Relaxed crystal structures

Ni2TiAl (Fm-3m), relaxed in PBEsol:
{"group": "Fm-3m", "cell": {"a": 5.828}, "sites": [["Ni", "8c", 0.25, 0.25, 0.25], ["Ti", "4a", 0, 0, 0], ["Al", "4b", 0.5, 0.5, 0.5]]}

LuNi2Al (Fm-3m), relaxed in PBEsol:
{"group": "Fm-3m", "cell": {"a": 6.135}, "sites": [["Ni", "8c", 0.25, 0.25, 0.25], ["Lu", "4a", 0, 0, 0], ["Al", "4b", 0.5, 0.5, 0.5]]}
